Relaxed structures from a DFT study of gaseous Nb(NtBu)H2; name: (tert-butylimido)dihydridoniobium

They can include metastable forms and fragments. An ion may have rearranged or come apart. Learned potentials proposed many of the starting structures.

The neutral form of Nb(NtBu)H2 (4 C, 11 H, 1 N and 1 Nb atoms, doublet), relaxed in ωB97X-D3(BJ):
17
pbc="F F F"
Nb 2.609 1.14 -0.47
C -1.217 0.916 -0.009
C -0.196 -0.227 0.058
C -0.481 -1.269 -1.031
C -0.209 -0.881 1.447
N 1.122 0.329 -0.174
H -0.991 1.675 0.756
H -1.184 1.4 -0.997
H -2.236 0.533 0.163
H -0.444 -0.801 -2.027
H 0.267 -2.076 -0.999
H -1.479 -1.713 -0.888
H 0.542 -1.685 1.501
H 0.022 -0.136 2.223
H -1.2 -1.314 1.66
H 2.364 1.818 -2.115
H 2.71 2.292 0.902

The cation of Nb(NtBu)H2 (4 C, 11 H, 1 N and 1 Nb atoms, charge +1, triplet), relaxed in ωB97X-D3(BJ):
17
pbc="F F F"
Nb 2.232 0.137 1.305
C -1.064 1.108 -0.153
C -0.068 -0.051 -0.228
C -0.363 -0.977 -1.409
C -0.066 -0.853 1.093
N 1.312 0.474 -0.309
H -0.861 1.749 0.718
H -0.993 1.729 -1.059
H -2.096 0.729 -0.085
H -0.333 -0.41 -2.353
H 0.375 -1.791 -1.472
H -1.367 -1.417 -1.314
H 0.514 -1.794 1.025
H 0.241 -0.231 1.986
H -1.08 -1.146 1.401
H 1.529 1.015 -1.142
H 2.088 1.731 1.995

The anion of Nb(NtBu)H2 (4 C, 11 H, 1 N and 1 Nb atoms, charge -1, triplet), relaxed in ωB97X-D3(BJ):
17
pbc="F F F"
Nb 2.721 -0.689 -0.7
C -1.048 0.601 -1.167
C -0.307 0.078 0.078
C -0.305 1.173 1.164
C -1.035 -1.168 0.617
N 1.037 -0.266 -0.271
H -2.093 0.881 -0.937
H -0.523 1.482 -1.568
H -1.05 -0.174 -1.95
H 0.234 0.81 2.054
H 0.226 2.063 0.791
H -1.33 1.465 1.459
H -2.08 -0.943 0.902
H -1.036 -1.958 -0.151
H -0.502 -1.557 1.499
H 4.118 0.131 0.301
H 2.976 -1.929 -2.12
